Relaxed crystal structures

Zn2ZrTiTe6 (P-3m1), relaxed in r2SCAN+rVV10:
{"group": "P-3m1", "cell": {"a": 4.037, "c": 20.773}, "sites": [["Zn", "2d", "1/3", "2/3", 0.2154], ["Zr", "1a", 0, 0, 0], ["Ti", "1b", 0, 0, 0.5], ["Te", "2c", 0, 0, 0.2644], ["Te", "2d", "1/3", "2/3", 0.0842], ["Te", "2d", "1/3", "2/3", 0.5762]]}

Zn2ZrTiTe6 (C2/m), relaxed in r2SCAN+rVV10:
{"group": "C2/m", "cell": {"a": 14.169, "b": 3.96, "c": 10.8, "beta": 88.66}, "sites": [["Zr", "2a", 0, 0, 0], ["Ti", "2c", 0, 0, 0.5], ["Zn", "4i", 0.4682, 0, 0.2506], ["Te", "4i", 0.0901, 0, 0.2514], ["Te", "4i", 0.3574, 0, 0.063], ["Te", "4i", 0.3661, 0, 0.451]]}

Zn2ZrTiTe6 (Pm), relaxed in r2SCAN+rVV10:
{"group": "Pm", "cell": {"a": 11.044, "b": 4.022, "c": 6.514, "beta": 92.34}, "sites": [["Zr", "1a", 0, 0, 0], ["Ti", "1b", 0.6988, 0.5, 1.0294], ["Te", "1a", 0.2392, 0, 0.2509], ["Te", "1b", 0.1004, 0.5, 0.7516], ["Te", "1b", 0.9078, 0.5, 0.2754], ["Te", "1a", 0.7778, 0, 0.7652], ["Te", "1a", 0.6086, 0, 0.2743], ["Te", "1b", 0.4668, 0.5, 0.7645], ["Zn", "1b", 0.2812, 0.5, 0.4957], ["Zn", "1a", 0.4213, 0, 1.0044]]}

Zn2ZrTiTe6 (Pm), relaxed in r2SCAN+rVV10:
{"group": "Pm", "cell": {"a": 87.807, "b": 4.045, "c": 6.433, "beta": 89.87}, "sites": [["Ti", "1b", 0, 0.5, 0], ["Ti", "1a", 0.0375, 0, -0.0208], ["Ti", "1b", 0.0744, 0.5, -0.0101], ["Ti", "1a", 0.1112, 0, 0.0032], ["Ti", "1b", 0.148, 0.5, 0.0167], ["Ti", "1a", 0.1848, 0, 0.0302], ["Ti", "1b", 0.2216, 0.5, 0.0428], ["Ti", "1a", 0.2586, 0, 0.0534], ["Zr", "1b", 0.2968, 0.5, 0.061], ["Zr", "1a", 0.3362, 0, 0.062], ["Zr", "1b", 0.3758, 0.5, 0.0627], ["Zr", "1a", 0.4153, 0, 0.0631], ["Zr", "1b", 0.4548, 0.5, 0.0636], ["Zr", "1a", 0.4944, 0, 0.0635], ["Zr", "1b", 0.534, 0.5, 0.0602], ["Zr", "1a", 0.5734, 0, 0.0343], ["Te", "1a", 0.9896, 0, 0.2582], ["Te", "1a", 0.0116, 0, 0.7389], ["Te", "1b", 0.0256, 0.5, 0.2372], ["Te", "1b", 0.0496, 0.5, 0.7278], ["Te", "1a", 0.0621, 0, 0.2429], ["Te", "1a", 0.0867, 0, 0.7379], ["Te", "1b", 0.0988, 0.5, 0.2551], ["Te", "1b", 0.1235, 0.5, 0.7512], ["Te", "1a", 0.1356, 0, 0.2686], ["Te", "1a", 0.1603, 0, 0.7649], ["Te", "1b", 0.1725, 0.5, 0.2821], ["Te", "1b", 0.1971, 0.5, 0.778], ["Te", "1a", 0.2093, 0, 0.2951], ["Te", "1a", 0.2339, 0, 0.7912], ["Te", "1b", 0.2462, 0.5, 0.3052], ["Te", "1b", 0.2705, 0.5, 0.797], ["Te", "1a", 0.2832, 0, 0.3263], ["Te", "1a", 0.3099, 0, 0.7906], ["Te", "1b", 0.3231, 0.5, 0.3324], ["Te", "1b", 0.3494, 0.5, 0.7924], ["Te", "1a", 0.3626, 0, 0.3324], ["Te", "1a", 0.3889, 0, 0.7929], ["Te", "1b", 0.4021, 0.5, 0.3328], ["Te", "1b", 0.4285, 0.5, 0.7933], ["Te", "1a", 0.4416, 0, 0.3333], ["Te", "1a", 0.468, 0, 0.7936], ["Te", "1b", 0.4812, 0.5, 0.3334], ["Te", "1b", 0.5075, 0.5, 0.7932], ["Te", "1a", 0.521, 0, 0.3306], ["Te", "1a", 0.5464, 0, 0.7847], ["Te", "1b", 0.5617, 0.5, 0.3151], ["Te", "1b", 0.5856, 0.5, 0.7751], ["Te", "1a", 0.6044, 0, 0.2573], ["Te", "1b", 0.631, 0.5, 0.7629], ["Te", "1a", 0.6539, 0, 0.2593], ["Te", "1b", 0.6789, 0.5, 0.7602], ["Te", "1a", 0.7027, 0, 0.2585], ["Te", "1b", 0.7272, 0.5, 0.7584], ["Te", "1a", 0.7512, 0, 0.2574], ["Te", "1b", 0.7756, 0.5, 0.7568], ["Te", "1a", 0.7997, 0, 0.2561], ["Te", "1b", 0.8241, 0.5, 0.7553], ["Te", "1a", 0.8481, 0, 0.2549], ["Te", "1b", 0.8726, 0.5, 0.7538], ["Te", "1a", 0.8964, 0, 0.254], ["Te", "1b", 0.9214, 0.5, 0.752], ["Te", "1a", 0.9444, 0, 0.2514], ["Te", "1b", 0.9712, 0.5, 0.7365], ["Zn", "1b", 0.6082, 0.5, 0.5052], ["Zn", "1a", 0.6291, 0, 0.0205], ["Zn", "1b", 0.655, 0.5, 0.517], ["Zn", "1a", 0.6782, 0, 0.0186], ["Zn", "1b", 0.7031, 0.5, 0.5167], ["Zn", "1a", 0.7269, 0, 0.0167], ["Zn", "1b", 0.7514, 0.5, 0.5157], ["Zn", "1a", 0.7754, 0, 0.0151], ["Zn", "1b", 0.7998, 0.5, 0.5145], ["Zn", "1a", 0.8239, 0, 0.0136], ["Zn", "1b", 0.8483, 0.5, 0.5133], ["Zn", "1a", 0.8722, 0, 0.012], ["Zn", "1b", 0.897, 0.5, 0.5123], ["Zn", "1a", 0.9203, 0, 0.0102], ["Zn", "1b", 0.9458, 0.5, 0.5079], ["Zn", "1a", 0.9672, 0, 0.987]]}

Zn2ZrTiTe6 (Pm), relaxed in r2SCAN+rVV10:
{"group": "Pm", "cell": {"a": 88.326, "b": 4.044, "c": 6.532, "beta": 91.69}, "sites": [["Ti", "1a", 0, 0, 0], ["Ti", "1b", 0.0003, 0.5, 0.5005], ["Ti", "1a", 0.0731, 0, 0.0527], ["Ti", "1b", 0.0731, 0.5, 0.5528], ["Ti", "1a", 0.1458, 0, 0.1058], ["Ti", "1b", 0.1458, 0.5, 0.6058], ["Ti", "1a", 0.2185, 0, 0.1591], ["Ti", "1b", 0.2185, 0.5, 0.6591], ["Zr", "1a", 0.2935, 0, 0.2141], ["Zr", "1b", 0.2935, 0.5, 0.7141], ["Zr", "1a", 0.3706, 0, 0.2703], ["Zr", "1b", 0.3706, 0.5, 0.7703], ["Zr", "1a", 0.4477, 0, 0.3266], ["Zr", "1b", 0.4477, 0.5, 0.8266], ["Zr", "1a", 0.5246, 0, 0.3827], ["Zr", "1b", 0.525, 0.5, 0.8823], ["Te", "1a", 0.9818, 0, 0.651], ["Te", "1b", 0.9813, 0.5, 0.1552], ["Te", "1a", 0.0189, 0, 0.3446], ["Te", "1b", 0.0187, 0.5, 0.8476], ["Te", "1a", 0.0545, 0, 0.7061], ["Te", "1b", 0.0546, 0.5, 0.206], ["Te", "1a", 0.0917, 0, 0.3994], ["Te", "1b", 0.0917, 0.5, 0.8993], ["Te", "1a", 0.1272, 0, 0.7592], ["Te", "1b", 0.1272, 0.5, 0.2592], ["Te", "1a", 0.1643, 0, 0.4525], ["Te", "1b", 0.1643, 0.5, 0.9525], ["Te", "1a", 0.1999, 0, 0.8127], ["Te", "1b", 0.1999, 0.5, 0.3127], ["Te", "1a", 0.2371, 0, 0.5059], ["Te", "1b", 0.2371, 0.5, 1.0059], ["Te", "1a", 0.273, 0, 0.8651], ["Te", "1b", 0.273, 0.5, 0.3651], ["Te", "1a", 0.314, 0, 0.5632], ["Te", "1b", 0.314, 0.5, 1.0632], ["Te", "1a", 0.3501, 0, 0.9213], ["Te", "1b", 0.3501, 0.5, 0.4213], ["Te", "1a", 0.391, 0, 0.6194], ["Te", "1b", 0.391, 0.5, 1.1194], ["Te", "1a", 0.4272, 0, 0.9776], ["Te", "1b", 0.4272, 0.5, 0.4774], ["Te", "1a", 0.4681, 0, 0.6757], ["Te", "1b", 0.4682, 0.5, 1.1755], ["Te", "1a", 0.5045, 0, 1.0326], ["Te", "1b", 0.5043, 0.5, 0.5354], ["Te", "1a", 0.5456, 0, 0.7304], ["Te", "1b", 0.5452, 0.5, 0.2341], ["Te", "1a", 0.5824, 0, 1.1223], ["Te", "1b", 0.6083, 0.5, 0.6546], ["Te", "1a", 0.6318, 0, 1.1587], ["Te", "1b", 0.6561, 0.5, 0.6697], ["Te", "1a", 0.6798, 0, 1.1787], ["Te", "1b", 0.7039, 0.5, 0.6886], ["Te", "1a", 0.7278, 0, 1.1981], ["Te", "1b", 0.7517, 0.5, 0.7078], ["Te", "1a", 0.7756, 0, 1.2175], ["Te", "1b", 0.7996, 0.5, 0.7271], ["Te", "1a", 0.8235, 0, 1.2369], ["Te", "1b", 0.8475, 0.5, 0.7464], ["Te", "1a", 0.8713, 0, 1.2566], ["Te", "1b", 0.8956, 0.5, 0.7652], ["Te", "1a", 0.919, 0, 1.2802], ["Te", "1b", 0.9449, 0.5, 0.769], ["Zn", "1b", 0.5906, 0.5, 0.335], ["Zn", "1a", 0.6071, 0, 0.9122], ["Zn", "1b", 0.6322, 0.5, 0.4172], ["Zn", "1a", 0.6558, 0, 0.9269], ["Zn", "1b", 0.68, 0.5, 0.4357], ["Zn", "1a", 0.7038, 0, 0.9456], ["Zn", "1b", 0.7278, 0.5, 0.4552], ["Zn", "1a", 0.7517, 0, 0.9649], ["Zn", "1b", 0.7757, 0.5, 0.4746], ["Zn", "1a", 0.7996, 0, 0.9842], ["Zn", "1b", 0.8236, 0.5, 0.494], ["Zn", "1a", 0.8474, 0, 1.0033], ["Zn", "1b", 0.8716, 0.5, 0.514], ["Zn", "1a", 0.8951, 0, 1.0233], ["Zn", "1b", 0.9202, 0.5, 0.5384], ["Zn", "1a", 0.9368, 0, 0.9756]]}

Zn2ZrTiTe6 (Pm), no spin, relaxed in r2SCAN+rVV10:
{"group": "Pm", "cell": {"a": 45.125, "b": 4.043, "c": 6.532, "beta": 94.14}, "sites": [["Ti", "1a", 0, 0, 0], ["Ti", "1b", 0.0005, 0.5, 0.5], ["Ti", "1a", 0.144, 0, 0.0952], ["Ti", "1b", 0.144, 0.5, 0.5955], ["Zr", "1a", 0.2916, 0, 0.1936], ["Zr", "1b", 0.2915, 0.5, 0.6936], ["Zr", "1a", 0.4426, 0, 0.2944], ["Zr", "1b", 0.4434, 0.5, 0.7942], ["Te", "1a", 0.9641, 0, 0.6401], ["Te", "1b", 0.963, 0.5, 0.1442], ["Te", "1a", 0.0369, 0, 0.3549], ["Te", "1b", 0.0365, 0.5, 0.8581], ["Te", "1a", 0.1074, 0, 0.7383], ["Te", "1b", 0.1075, 0.5, 0.2379], ["Te", "1a", 0.1805, 0, 0.4527], ["Te", "1b", 0.1806, 0.5, 0.9525], ["Te", "1a", 0.2514, 0, 0.8328], ["Te", "1b", 0.2514, 0.5, 0.3327], ["Te", "1a", 0.3317, 0, 0.5546], ["Te", "1b", 0.3318, 0.5, 0.0544], ["Te", "1a", 0.4031, 0, 0.9328], ["Te", "1b", 0.4027, 0.5, 0.4354], ["Te", "1a", 0.4837, 0, 0.6543], ["Te", "1b", 0.4829, 0.5, 0.1576], ["Te", "1a", 0.5561, 0, 0.0681], ["Te", "1b", 0.607, 0.5, 0.6152], ["Te", "1a", 0.6529, 0, 0.1328], ["Te", "1b", 0.7007, 0.5, 0.6577], ["Te", "1a", 0.747, 0, 0.1808], ["Te", "1b", 0.7948, 0.5, 0.7036], ["Te", "1a", 0.8408, 0, 0.232], ["Te", "1b", 0.8916, 0.5, 0.7359], ["Zn", "1b", 0.5721, 0.5, 0.2855], ["Zn", "1a", 0.6046, 0, 0.8721], ["Zn", "1b", 0.654, 0.5, 0.3917], ["Zn", "1a", 0.7, 0, 0.9145], ["Zn", "1b", 0.7478, 0.5, 0.4384], ["Zn", "1a", 0.7938, 0, 0.9614], ["Zn", "1b", 0.8432, 0.5, 0.491], ["Zn", "1a", 0.8757, 0, 0.9377]]}

Zn2ZrTiTe6 (Pmn21), relaxed in r2SCAN+rVV10:
{"group": "Pmn2_1", "cell": {"a": 4.049, "b": 44.198, "c": 6.405}, "sites": [["Zn", "2a", 0, 0.0253, 0.0016], ["Zn", "2a", 0, 0.1229, 0.0033], ["Zn", "2a", 0, 0.8354, 0.9885], ["Zn", "2a", 0, 0.9292, 1], ["Zr", "2a", 0, 0.3804, 0.0371], ["Zr", "2a", 0, 0.5422, 0.5502], ["Ti", "2a", 0, 0.2305, 0.0113], ["Ti", "2a", 0, 0.696, 0.5366], ["Te", "2a", 0, 0.0735, 0.2421], ["Te", "2a", 0, 0.172, 0.2384], ["Te", "2a", 0, 0.2816, 0.777], ["Te", "2a", 0, 0.3272, 0.295], ["Te", "2a", 0, 0.434, 0.7722], ["Te", "2a", 0, 0.4863, 0.2994], ["Te", "2a", 0, 0.5945, 0.8128], ["Te", "2a", 0, 0.646, 0.2691], ["Te", "2a", 0, 0.7483, 0.7782], ["Te", "2a", 0, 0.792, 0.2719], ["Te", "2a", 0, 0.8813, 0.2445], ["Te", "2a", 0, 0.9769, 0.2433]]}

Zn2ZrTiTe6 (Pm), no spin, relaxed in r2SCAN+rVV10:
{"group": "Pm", "cell": {"a": 43.968, "b": 4.04, "c": 6.435, "beta": 90.45}, "sites": [["Ti", "1b", 0, 0.5, 0], ["Ti", "1a", 0.0752, 0, 0.9816], ["Zr", "1b", 0.1516, 0.5, 0.9914], ["Zr", "1a", 0.2303, 0, -0.0023], ["Zr", "1b", 0.3091, 0.5, 0.004], ["Zr", "1a", 0.3878, 0, 0.01], ["Ti", "1b", 0.4643, 0.5, 0.0137], ["Ti", "1a", 0.5381, 0, -0.0076], ["Te", "1a", 0.9792, 0, 0.2571], ["Te", "1a", 0.0233, 0, 0.7403], ["Te", "1b", 0.0514, 0.5, 0.2379], ["Te", "1b", 0.0985, 0.5, 0.7272], ["Te", "1a", 0.1246, 0, 0.2563], ["Te", "1a", 0.1777, 0, 0.7226], ["Te", "1b", 0.204, 0.5, 0.2664], ["Te", "1b", 0.2565, 0.5, 0.7296], ["Te", "1a", 0.2828, 0, 0.2721], ["Te", "1a", 0.3353, 0, 0.735], ["Te", "1b", 0.3616, 0.5, 0.2788], ["Te", "1b", 0.4143, 0.5, 0.7435], ["Te", "1a", 0.4412, 0, 0.2706], ["Te", "1a", 0.4869, 0, 0.7558], ["Te", "1b", 0.517, 0.5, 0.2572], ["Te", "1b", 0.5608, 0.5, 0.7544], ["Te", "1a", 0.597, 0, 0.2225], ["Te", "1b", 0.6504, 0.5, 0.7314], ["Te", "1a", 0.6958, 0, 0.2317], ["Te", "1b", 0.7464, 0.5, 0.7359], ["Te", "1a", 0.7928, 0, 0.2384], ["Te", "1b", 0.8433, 0.5, 0.7406], ["Te", "1a", 0.889, 0, 0.2429], ["Te", "1b", 0.9427, 0.5, 0.7324], ["Zn", "1b", 0.6042, 0.5, 0.473], ["Zn", "1a", 0.6462, 0, 0.9899], ["Zn", "1b", 0.6985, 0.5, 0.4898], ["Zn", "1a", 0.7442, 0, 0.9941], ["Zn", "1b", 0.7948, 0.5, 0.4969], ["Zn", "1a", 0.8407, 0, -0.0013], ["Zn", "1b", 0.8919, 0.5, 0.4997], ["Zn", "1a", 0.9345, 0, 0.9823]]}
